Relaxed crystal structures

K2Al2O3F2 (C2/m), relaxed in r2SCAN:
{"group": "C2/m", "cell": {"a": 11.251, "b": 8.148, "c": 6.086, "beta": 91.75}, "sites": [["K", "4i", 0.1002, 0, 0.7423], ["K", "4i", 0.3384, 0, 0.3311], ["Al", "8j", 0.1258, 0.2982, 0.1468], ["O", "4e", 0.25, 0.25, 0], ["O", "4g", 0, 0.2363, 0], ["O", "4i", 0.3761, 0, 0.7647], ["F", "8j", 0.1318, 0.1834, 0.388]]}

InOF (Fddd), relaxed in r2SCAN:
{"group": "Fddd", "origin": 1, "cell": {"a": 9.479, "b": 10.822, "c": 6.191}, "sites": [["In", "16e", 0.1805, 0, 0], ["O", "16f", 0, 0.127, 0], ["F", "16f", 0, 0.3723, 0]]}

Tl2OF2 (Pnma), relaxed in r2SCAN:
{"group": "Pnma", "cell": {"a": 6.549, "b": 7.787, "c": 6.678}, "sites": [["Tl", "4c", 0.0286, 0.25, 1.0208], ["Tl", "4b", 0, 0, 0.5], ["O", "4c", 0.4544, 0.25, 0.0909], ["F", "8d", 0.2636, 0.0383, 0.7372]]}

AgTiO2F (Pnma), relaxed in r2SCAN:
{"group": "Pnma", "cell": {"a": 5.381, "b": 8.001, "c": 5.355}, "sites": [["Ag", "4c", 0.0084, 0.25, 0.9704], ["Ti", "4b", 0, 0, 0.5], ["F", "4c", 0.4938, 0.25, 0.0573], ["O", "8d", 0.2836, 0.0226, 0.7159]]}

KPbO2F (P4/mbm), relaxed in r2SCAN:
{"group": "P4/mbm", "cell": {"a": 5.8, "c": 4.652}, "sites": [["K", "2c", 0, 0.5, 0.5], ["Pb", "2a", 0, 0, 0], ["O", "4g", 0.1894, 0.6894, 0], ["F", "2b", 0, 0, 0.5]]}

TlOF (Fddd), relaxed in r2SCAN:
{"group": "Fddd", "origin": 1, "cell": {"a": 8.905, "b": 10.665, "c": 7.16}, "sites": [["Tl", "16e", 0.2001, 0, 0], ["O", "16f", 0, 0.1359, 0], ["F", "16d", 0.625, 0.625, 0.625]]}

TlInO2F2 (F222), relaxed in r2SCAN:
{"group": "F222", "cell": {"a": 8.617, "b": 10.444, "c": 7.141}, "sites": [["Tl", "8e", 0.1991, 0, 0], ["In", "8j", 0.0489, 0.25, 0.25], ["O", "8f", 0, 0.1427, 0], ["O", "8i", 0.25, 0.1192, 0.25], ["F", "16k", 0.1164, 0.1231, 0.6346]]}

PbCdO2F2 (Fdd2), relaxed in r2SCAN:
{"group": "Fdd2", "cell": {"a": 10.52, "b": 7.229, "c": 8.635}, "sites": [["Pb", "8a", 0, 0, 0.2], ["Cd", "8a", 0, 0, 0.7901], ["O", "16b", 0.1337, 0.9811, 0.001], ["F", "16b", 0.117, 0.5922, 0.086]]}

TlAgOF2 (Cmcm), relaxed in r2SCAN:
{"group": "Cmcm", "cell": {"a": 3.574, "b": 10.735, "c": 7.44}, "sites": [["Ag", "4c", 0, 0.2604, 0.25], ["Tl", "4a", 0, 0, 0], ["O", "4c", 0, 0.9134, 0.25], ["F", "8f", 0, 0.6373, 0.0642]]}

Hg2OF2 (Cmcm), relaxed in r2SCAN:
{"group": "Cmcm", "cell": {"a": 3.43, "b": 11.838, "c": 7.115}, "sites": [["Hg", "4c", 0, 0.269, 0.25], ["Hg", "4a", 0, 0, 0], ["O", "4c", 0, 0.9133, 0.25], ["F", "8f", 0, 0.667, 0.0699]]}
